Relaxed crystal structures

Cs2Ga2Te5 (C2/c), relaxed in r2SCAN+rVV10:
{"group": "C2/c", "cell": {"a": 13.726, "b": 7.877, "c": 14.029, "beta": 106.7}, "sites": [["Cs", "8f", 0.8114, 0.5236, 0.8616], ["Ga", "8f", 0.9836, 0.9819, 0.1096], ["Te", "4e", 0, 0.2047, 0.25], ["Te", "8f", 0.9266, 0.6836, 0.1596], ["Te", "8f", 0.8455, 0.0443, 0.9393]]}

Cs2Ga2Te5 (C2/c), relaxed in PBEsol:
{"group": "C2/c", "cell": {"a": 13.557, "b": 7.755, "c": 14.108, "beta": 105.92}, "sites": [["Cs", "8f", 0.8103, 0.5165, 0.8615], ["Ga", "8f", 0.9839, 0.9849, 0.1102], ["Te", "4e", 0, 0.2117, 0.25], ["Te", "8f", 0.9263, 0.6823, 0.1608], ["Te", "8f", 0.8437, 0.0361, 0.9413]]}

Cs2As6Te (Cm), relaxed in r2SCAN+rVV10:
{"group": "Cm", "cell": {"a": 13.189, "b": 7.987, "c": 7.227, "beta": 87.7}, "sites": [["Cs", "2a", 0.669, 0, 0.045], ["Cs", "2a", 0.3332, 0, 0.5108], ["Te", "2a", 0.1778, 0, 0.0507], ["As", "2a", 0.0081, 0, 0.2766], ["As", "2a", 0.0832, 0, 0.7513], ["As", "4b", 0.9293, 0.2348, 0.1427], ["As", "4b", 0.9234, 0.1584, 0.8303]]}

Cs2As6Te (P1), relaxed in r2SCAN+rVV10:
{"group": "P1", "cell": {"a": 7.643, "b": 7.609, "c": 6.767, "alpha": 93.14, "beta": 90.18, "gamma": 61.6}, "sites": [["Cs", "1a", 0.651, 0.683, 0.051], ["Cs", "1a", 0.3922, 0.2786, 0.4607], ["Te", "1a", 0.1534, 0.187, -0.0121], ["As", "1a", 0.9124, 0.1069, 0.2061], ["As", "1a", 0.1983, 0.9407, 0.6958], ["As", "1a", 0.6737, 0.1633, -0.0433], ["As", "1a", 0.1173, 0.7506, 0.2026], ["As", "1a", 0.8733, -0.0651, 0.6997], ["As", "1a", 0.1663, 0.6673, 0.8605]]}

Cs2As6Te (P-1), relaxed in r2SCAN+rVV10:
{"group": "P-1", "cell": {"a": 8.206, "b": 8.3, "c": 11.292, "alpha": 87.16, "beta": 84.78, "gamma": 59.58}, "sites": [["Cs", "1a", 0, 0, 0], ["Cs", "1b", 0, 0, 0.5], ["Cs", "2i", 0.2896, 0.3914, 0.2805], ["Te", "2i", 0.7507, 0.8807, 0.2927], ["As", "2i", 0.5014, 0.7892, 0.3943], ["As", "2i", 0.8427, 0.6792, 0.1083], ["As", "2i", 0.318, 0.8674, 0.2268], ["As", "2i", 0.7025, 0.4593, 0.3875], ["As", "2i", 0.5457, 0.6773, 0.077], ["As", "2i", 0.8021, 0.4125, 0.1851]]}

Cs2Ge3Te4 (P-3), relaxed in r2SCAN+rVV10:
{"group": "P-3", "cell": {"a": 9.13, "c": 9.785}, "sites": [["Cs", "1a", 0, 0, 0], ["Cs", "1b", 0, 0, 0.5], ["Cs", "2d", "1/3", "2/3", 0.9294], ["Ge", "6g", 0.5523, 0.6294, 0.3651], ["Te", "6g", 0.2918, 0.3721, 0.2236], ["Te", "2d", "1/3", "2/3", 0.5343]]}

Cs2Sb3As3Te (P-1), relaxed in r2SCAN+rVV10:
{"group": "P-1", "cell": {"a": 8.306, "b": 9.095, "c": 11.748, "alpha": 87.38, "beta": 85.66, "gamma": 57}, "sites": [["Cs", "1a", 0, 0, 0], ["Cs", "1b", 0, 0, 0.5], ["Cs", "2i", 0.3169, 0.3983, 0.3059], ["Te", "2i", 0.7282, 0.872, 0.316], ["As", "2i", 0.5034, 0.7545, 0.392], ["Sb", "2i", 0.8686, 0.6889, 0.116], ["As", "2i", 0.3112, 0.8233, 0.2339], ["As", "2i", 0.7375, 0.4478, 0.3956], ["Sb", "2i", 0.5545, 0.6563, 0.0682], ["Sb", "2i", 0.8712, 0.3785, 0.1907]]}

Cs2Sb2As4Te (P-1), relaxed in r2SCAN+rVV10:
{"group": "P-1", "cell": {"a": 8.703, "b": 8.433, "c": 11.387, "alpha": 85.79, "beta": 84.5, "gamma": 57.67}, "sites": [["Cs", "1a", 0, 0, 0], ["Cs", "1b", 0, 0, 0.5], ["Cs", "2i", 0.3027, 0.3778, 0.3035], ["Te", "2i", 0.7497, 0.8675, 0.3159], ["As", "2i", 0.4884, 0.7961, 0.3913], ["Sb", "2i", 0.869, 0.6596, 0.1159], ["As", "2i", 0.3108, 0.9065, 0.2242], ["As", "2i", 0.6699, 0.4622, 0.3875], ["Sb", "2i", 0.5369, 0.6943, 0.0619], ["As", "2i", 0.7854, 0.4019, 0.1902]]}

Cs2Sb3As3Te (P-1), relaxed in r2SCAN+rVV10:
{"group": "P-1", "cell": {"a": 7.9, "b": 11.448, "c": 15.688, "alpha": 88.68, "beta": 84.71, "gamma": 88.36}, "sites": [["Cs", "2i", 0.1757, 0.3191, 0.0384], ["Cs", "2i", 0.2193, 0.6757, 0.3723], ["Cs", "2i", 0.252, 0.0866, 0.6578], ["Cs", "2i", 0.2974, 0.5294, 0.7339], ["As", "2i", -0.0101, 0.1394, 0.4454], ["As", "2i", 0.0303, 0.3401, 0.4083], ["As", "2i", 0.1862, 0.369, 0.2735], ["As", "2i", 0.0455, 0.6478, 0.1667], ["As", "2i", 0.3386, 0.5999, 0.1262], ["As", "2i", 0.4768, 0.2548, 0.8314], ["Sb", "2i", 0.2784, 0.0441, 0.3983], ["Sb", "2i", 0.4152, 0.2055, 0.271], ["Sb", "2i", 0.5154, 0.2201, 0.4447], ["Sb", "2i", 0.0246, 0.8663, 0.1305], ["Sb", "2i", 0.2406, 0.8876, 0.9693], ["Sb", "2i", 0.3693, 0.938, 0.1308], ["Te", "2i", 0.2807, 0.3841, 0.5106], ["Te", "2i", 0.3419, 0.656, 0.958]]}

Cs2Sb3As3Te (P21/c), relaxed in r2SCAN+rVV10:
{"group": "P2_1/c", "cell": {"a": 8.471, "b": 11.687, "c": 17.231, "beta": 122.86}, "sites": [["Cs", "4e", 0.9303, 0.0031, 0.2168], ["Cs", "4e", 0.2952, 0.3109, 0.5617], ["Te", "4e", 0.7538, 0.292, 0.2971], ["As", "4e", 0.4947, 0.3663, 0.3299], ["As", "4e", 0.3021, 0.2011, 0.2891], ["As", "4e", 0.6776, 0.3817, 0.4932], ["Sb", "4e", 0.8707, 0.1019, 0.409], ["Sb", "4e", 0.5272, 0.0455, 0.3973], ["Sb", "4e", 0.8069, 0.1815, 0.5497]]}

Cs2Sb3As3Te (P-1), relaxed in r2SCAN+rVV10:
{"group": "P-1", "cell": {"a": 8.493, "b": 11.495, "c": 17.289, "alpha": 89.28, "beta": 122.93, "gamma": 90.31}, "sites": [["Cs", "2i", 0.9302, 0.0176, 0.2507], ["Cs", "2i", 0.3331, 0.361, 0.611], ["Cs", "2i", 0.912, 0.4665, 0.6967], ["Cs", "2i", 0.3279, 0.199, 0.0415], ["Te", "2i", 0.7626, 0.326, 0.3209], ["Te", "2i", 0.7666, 0.1919, 0.8094], ["As", "2i", 0.4223, 0.3279, 0.3031], ["As", "2i", 0.3328, 0.1344, 0.2534], ["As", "2i", 0.5242, 0.3487, 0.4604], ["As", "2i", 0.53, 0.1192, 0.8611], ["As", "2i", 0.3278, 0.2828, 0.8209], ["As", "2i", 0.7471, 0.1136, 1.0221], ["Sb", "2i", 0.9279, 0.1501, 0.4509], ["Sb", "2i", 0.5876, 0.0113, 0.3861], ["Sb", "2i", 0.7159, 0.1658, 0.5375], ["Sb", "2i", 0.8759, 0.3956, 0.9065], ["Sb", "2i", 0.551, 0.4496, 0.9124], ["Sb", "2i", 0.8593, 0.3218, 0.0649]]}

Cs2GaBTe5 (P-1), relaxed in r2SCAN+rVV10:
{"group": "P-1", "cell": {"a": 7.786, "b": 7.943, "c": 13.554, "alpha": 106.29, "beta": 103.25, "gamma": 58.36}, "sites": [["Cs", "2i", 0.2717, 0.3544, 0.858], ["Cs", "2i", 0.6839, 0.7038, 0.6375], ["Ga", "2i", 0.014, 0.9577, 0.1148], ["B", "2i", 0.0289, 1.0011, 0.3939], ["Te", "2i", 0.785, 0.9117, 0.9453], ["Te", "2i", 0.8249, 0.197, 0.2778], ["Te", "2i", 0.2627, 0.5967, 0.161], ["Te", "2i", 0.3488, 0.7824, 0.3574], ["Te", "2i", 0.1148, 0.1475, 0.5556]]}

Cs2InBTe5 (P-1), relaxed in r2SCAN+rVV10:
{"group": "P-1", "cell": {"a": 7.816, "b": 8.058, "c": 13.814, "alpha": 107.4, "beta": 103.1, "gamma": 58.35}, "sites": [["Cs", "2i", 0.2679, 0.374, 0.8621], ["Cs", "2i", 0.6825, 0.6961, 0.6298], ["In", "2i", 0.0069, 0.9646, 0.1202], ["B", "2i", 0.025, 0.0124, 0.399], ["Te", "2i", 0.7631, 0.9164, 0.9427], ["Te", "2i", 0.8217, 0.2256, 0.2965], ["Te", "2i", 0.2673, 0.5866, 0.169], ["Te", "2i", 0.3426, 0.7937, 0.3612], ["Te", "2i", 0.1201, 0.1419, 0.5613]]}

Cs2InBTe5 (Cc), relaxed in r2SCAN+rVV10:
{"group": "Cc", "cell": {"a": 13.723, "b": 7.737, "c": 14.15, "beta": 108.46}, "sites": [["Cs", "4a", 0.811, 0.5289, 0.862], ["Cs", "4a", 0.1787, 0.5191, 0.6312], ["In", "4a", 0.9723, 0.9853, 0.1075], ["B", "4a", 0.0081, 0.9787, 0.3852], ["Te", "4a", 0.1397, 0.0271, 0.5329], ["Te", "4a", 0.8507, 0.9594, 0.4114], ["Te", "4a", 0.0073, 0.192, 0.2739], ["Te", "4a", 0.0644, 0.719, 0.3507], ["Te", "4a", 0.9213, 0.6579, 0.1649]]}

Cs2InBTe5 (Pc), relaxed in r2SCAN+rVV10:
{"group": "Pc", "cell": {"a": 8.156, "b": 13.722, "c": 6.853, "beta": 108.66}, "sites": [["Cs", "2a", 0, 0.3455, 0.25], ["Cs", "2a", 0.4947, 0.8385, 0.2786], ["In", "2a", 0.4684, 0.4961, 0.2094], ["B", "2a", 0.0478, -0.0179, 0.3667], ["Te", "2a", 0.6706, 0.6132, 0.0417], ["Te", "2a", 0.2557, 0.3915, 0.8736], ["Te", "2a", 0.2064, 0.0619, 0.1944], ["Te", "2a", 0.9627, 0.8382, 0.213], ["Te", "2a", 0.8012, 0.9306, 0.8439]]}

Cs2InBTe5 (P1), relaxed in r2SCAN+rVV10:
{"group": "P1", "cell": {"a": 7.824, "b": 13.554, "c": 6.875, "alpha": 82.65, "beta": 104.6, "gamma": 92.09}, "sites": [["Cs", "1a", 0, 0.31, 0.25], ["Cs", "1a", 0.1057, 0.662, 0.9394], ["Cs", "1a", 0.5609, 0.8006, 0.458], ["Cs", "1a", 0.5528, 0.1768, 0.6875], ["In", "1a", 0.5641, 0.4916, 0.3399], ["In", "1a", 0.5495, 0.4836, 0.8386], ["B", "1a", -0.0206, 0.9682, 0.2167], ["B", "1a", -0.0132, 0.0114, 0.7057], ["Te", "1a", 0.6415, 0.6462, 0.0619], ["Te", "1a", 0.8367, 0.4408, 0.6878], ["Te", "1a", 0.4693, 0.33, 1.1152], ["Te", "1a", 0.2765, 0.5328, 0.4924], ["Te", "1a", 0.2363, 0.0535, 0.2055], ["Te", "1a", 0.2337, 0.9208, 0.7204], ["Te", "1a", 1.0606, 0.8194, 0.4008], ["Te", "1a", 1.0908, 0.1552, 0.8264], ["Te", "1a", 0.8186, 0.9353, 0.9084], ["Te", "1a", 0.8159, 0.0463, 0.3838]]}
